Relaxed structures: K2PdF3Br

In K2PdF3Br, every K atom was replaced by Li, Na, Rb or Ag. Each began in the structure of K2PdF3Br, and the atoms and the lattice relaxed within its symmetry.

K2PdF3Br (Amm2), relaxed in vdW-DF-cx (VASP):
{"group": "Amm2", "cell": {"a": 3.661, "b": 9.984, "c": 7.737}, "sites": [["Br", "2b", 0.5, 0, 0.5937], ["F", "2b", 0.5, 0, 0.0221], ["F", "4e", 0.5, 0.1985, 0.2748], ["K", "4d", 0, 0.2068, 0.9982], ["Pd", "2b", 0.5, 0, 0.2847]]}

K2PdF3Br (Amm2), relaxed in OFR2 (VASP):
{"group": "Amm2", "cell": {"a": 3.624, "b": 9.857, "c": 7.636}, "sites": [["Br", "2b", 0.5, 0, 0.5968], ["F", "2b", 0.5, 0, 0.0208], ["F", "4e", 0.5, 0.1998, 0.2741], ["K", "4d", 0, 0.2071, 0.9981], ["Pd", "2b", 0.5, 0, 0.2846]]}

K2PdF3Br (Amm2), relaxed in AM05 (SIESTA):
{"group": "Amm2", "cell": {"a": 3.702, "b": 9.942, "c": 7.895}, "sites": [["Br", "2b", 0.5, 0, 0.5851], ["F", "2b", 0.5, 0, 0.0259], ["F", "4e", 0.5, 0.199, 0.275], ["K", "4d", 0, 0.2089, 0.0015], ["Pd", "2b", 0.5, 0, 0.2829]]}

Li2PdF3Br (Amm2), unstable to distortion according to a learned potential, relaxed in OFR2 (VASP):
{"group": "Amm2", "cell": {"a": 2.872, "b": 8.873, "c": 7.682}, "sites": [["Br", "2b", 0.5, 0, 0.6171], ["F", "2b", 0.5, 0, 0.0158], ["F", "4e", 0.5, 0.2298, 0.3253], ["Li", "4d", 0, 0.1641, 0.9284], ["Pd", "2b", 0.5, 0, 0.3066]]}

Li2PdF3Br (Amm2), unstable to distortion according to a learned potential, relaxed in AM05 (SIESTA):
{"group": "Amm2", "cell": {"a": 2.9, "b": 8.914, "c": 7.794}, "sites": [["Br", "2b", 0.5, 0, 0.6115], ["F", "2b", 0.5, 0, 0.0159], ["F", "4e", 0.5, 0.2305, 0.3219], ["Li", "4d", 0, 0.1665, 0.9352], ["Pd", "2b", 0.5, 0, 0.305]]}

Na2PdF3Br (Amm2), unstable to distortion according to a learned potential, relaxed in r2SCAN (our DFT code):
{"group": "Amm2", "cell": {"a": 3.351, "b": 9.54, "c": 7.338}, "sites": [["Br", "2b", 0.5, 0, 0.621], ["F", "2b", 0.5, 0, 0.02], ["F", "4e", 0.5, 0.2073, 0.2927], ["Na", "4d", 0, 0.1852, 0.9604], ["Pd", "2b", 0.5, 0, 0.2996]]}

Na2PdF3Br (Amm2), unstable to distortion according to a learned potential, relaxed in OFR2 (VASP):
{"group": "Amm2", "cell": {"a": 3.301, "b": 9.383, "c": 7.271}, "sites": [["Br", "2b", 0.5, 0, 0.6144], ["F", "2b", 0.5, 0, 0.012], ["F", "4e", 0.5, 0.2104, 0.2833], ["Na", "4d", 0, 0.1961, 0.981], ["Pd", "2b", 0.5, 0, 0.2916]]}

Na2PdF3Br (Amm2), unstable to distortion according to a learned potential, relaxed in AM05 (SIESTA):
{"group": "Amm2", "cell": {"a": 3.366, "b": 9.486, "c": 7.397}, "sites": [["Br", "2b", 0.5, 0, 0.6078], ["F", "2b", 0.5, 0, 0.0125], ["F", "4e", 0.5, 0.2092, 0.2815], ["Na", "4d", 0, 0.2004, 0.9872], ["Pd", "2b", 0.5, 0, 0.2891]]}

Rb2PdF3Br (Amm2), relaxed in PBEsol (our DFT code):
{"group": "Amm2", "cell": {"a": 3.846, "b": 10.114, "c": 8.072}, "sites": [["Br", "2b", 0.5, 0, 0.5775], ["F", "2b", 0.5, 0, 0.0332], ["F", "4e", 0.5, 0.1945, 0.2746], ["Pd", "2b", 0.5, 0, 0.2826], ["Rb", "4d", 0, 0.2103, 0.0021]]}

Rb2PdF3Br (Amm2), relaxed in OFR2 (VASP):
{"group": "Amm2", "cell": {"a": 3.836, "b": 10.134, "c": 7.871}, "sites": [["Br", "2b", 0.5, 0, 0.5885], ["F", "2b", 0.5, 0, 0.0288], ["F", "4e", 0.5, 0.1943, 0.2742], ["Pd", "2b", 0.5, 0, 0.2842], ["Rb", "4d", 0, 0.2081, 0.9984]]}

Rb2PdF3Br (Amm2), relaxed in AM05 (SIESTA):
{"group": "Amm2", "cell": {"a": 3.903, "b": 10.185, "c": 8.195}, "sites": [["Br", "2b", 0.5, 0, 0.5743], ["F", "2b", 0.5, 0, 0.0346], ["F", "4e", 0.5, 0.1942, 0.2747], ["Pd", "2b", 0.5, 0, 0.2819], ["Rb", "4d", 0, 0.211, 0.0033]]}

Ag2PdF3Br (Amm2), unstable to distortion according to a learned potential, relaxed in vdW-DF-cx (VASP):
{"group": "Amm2", "cell": {"a": 3.55, "b": 7.11, "c": 9.66}, "sites": [["Ag", "4d", 0, 0.2069, 0.9731], ["Br", "2b", 0.5, 0, 0.5399], ["F", "2b", 0.5, 0, 0.0786], ["F", "4e", 0.5, 0.2213, 0.7948], ["Pd", "2b", 0.5, 0, 0.2923]]}

Ag2PdF3Br (Amm2), unstable to distortion according to a learned potential, relaxed in OFR2 (VASP):
{"group": "Amm2", "cell": {"a": 3.547, "b": 7.104, "c": 9.592}, "sites": [["Ag", "4d", 0, 0.2049, 0.9727], ["Br", "2b", 0.5, 0, 0.5403], ["F", "2b", 0.5, 0, 0.0777], ["F", "4e", 0.5, 0.2225, 0.7957], ["Pd", "2b", 0.5, 0, 0.2919]]}

Rb2PdF3Br (Amm2), held on the lattice of K2PdF3Br, relaxed in PBEsol (our DFT code):
{"group": "Amm2", "cell": {"a": 3.654, "b": 9.875, "c": 7.763}, "sites": [["Br", "2b", 0.5, 0, 0.5912], ["F", "2b", 0.5, 0, 0.0258], ["F", "4e", 0.5, 0.198, 0.2733], ["Pd", "2b", 0.5, 0, 0.2847], ["Rb", "4d", 0, 0.2089, 0.9992]]}

Rb2PdF3Br (Amm2), held on the lattice of K2PdF3Br, relaxed in r2SCAN (our DFT code):
{"group": "Amm2", "cell": {"a": 3.655, "b": 10.004, "c": 7.709}, "sites": [["Br", "2b", 0.5, 0, 0.598], ["F", "2b", 0.5, 0, 0.0252], ["F", "4e", 0.5, 0.1959, 0.273], ["Pd", "2b", 0.5, 0, 0.2863], ["Rb", "4d", 0, 0.2062, 0.9956]]}

Rb2PdF3Br (Amm2), held on the lattice of K2PdF3Br, relaxed in OFR2 (VASP):
{"group": "Amm2", "cell": {"a": 3.624, "b": 9.858, "c": 7.636}, "sites": [["Br", "2b", 0.5, 0, 0.5992], ["F", "2b", 0.5, 0, 0.0231], ["F", "4e", 0.5, 0.1984, 0.2723], ["Pd", "2b", 0.5, 0, 0.2859], ["Rb", "4d", 0, 0.2078, 0.997]]}

Rb2PdF3Br (Amm2), held on the lattice of K2PdF3Br, relaxed in AM05 (SIESTA):
{"group": "Amm2", "cell": {"a": 3.702, "b": 9.941, "c": 7.902}, "sites": [["Br", "2b", 0.5, 0, 0.5866], ["F", "2b", 0.5, 0, 0.0278], ["F", "4e", 0.5, 0.1979, 0.2737], ["Pd", "2b", 0.5, 0, 0.2838], ["Rb", "4d", 0, 0.2093, 0.0005]]}
